Relaxed crystal structures

LiCuMgSe2 (P3m1), relaxed in r2SCAN:
{"group": "P3m1", "cell": {"a": 3.994, "c": 6.504}, "sites": [["Mg", "1a", 0, 0, 0], ["Cu", "1b", "1/3", "2/3", 0.6124], ["Li", "1c", "2/3", "1/3", 0.3785], ["Se", "1b", "1/3", "2/3", 0.2327], ["Se", "1c", "2/3", "1/3", 0.7615]]}

LuCuZnSe3 (R3m), relaxed in r2SCAN:
{"group": "R3m", "cell": {"a": 4.013, "c": 28.993}, "sites": [["Lu", "3a", 0, 0, 0], ["Zn", "3a", 0, 0, 0.8057], ["Cu", "3a", 0, 0, 0.5807], ["Se", "3a", 0, 0, 0.7186], ["Se", "3a", 0, 0, 0.4982], ["Se", "3a", 0, 0, 0.2755]]}

LuCuSe2 (C2/m), relaxed in r2SCAN:
{"group": "C2/m", "cell": {"a": 14.46, "b": 4.01, "c": 6.928, "beta": 117.45}, "sites": [["Lu", "4i", 0.2472, 0, 0.2407], ["Cu", "4i", 0.4378, 0, 0.098], ["Se", "4i", 0.1223, 0, 0.7912], ["Se", "4i", 0.3717, 0, 0.6996]]}

LuCuSe2 (Pnma), relaxed in r2SCAN:
{"group": "Pnma", "cell": {"a": 13.725, "b": 4.04, "c": 6.488}, "sites": [["Lu", "4c", 0.132, 0.25, 0.0118], ["Cu", "4c", 0.4556, 0.25, 0.8795], ["Se", "4c", 0.2923, 0.25, 0.744], ["Se", "4c", 0.4563, 0.25, 0.258]]}
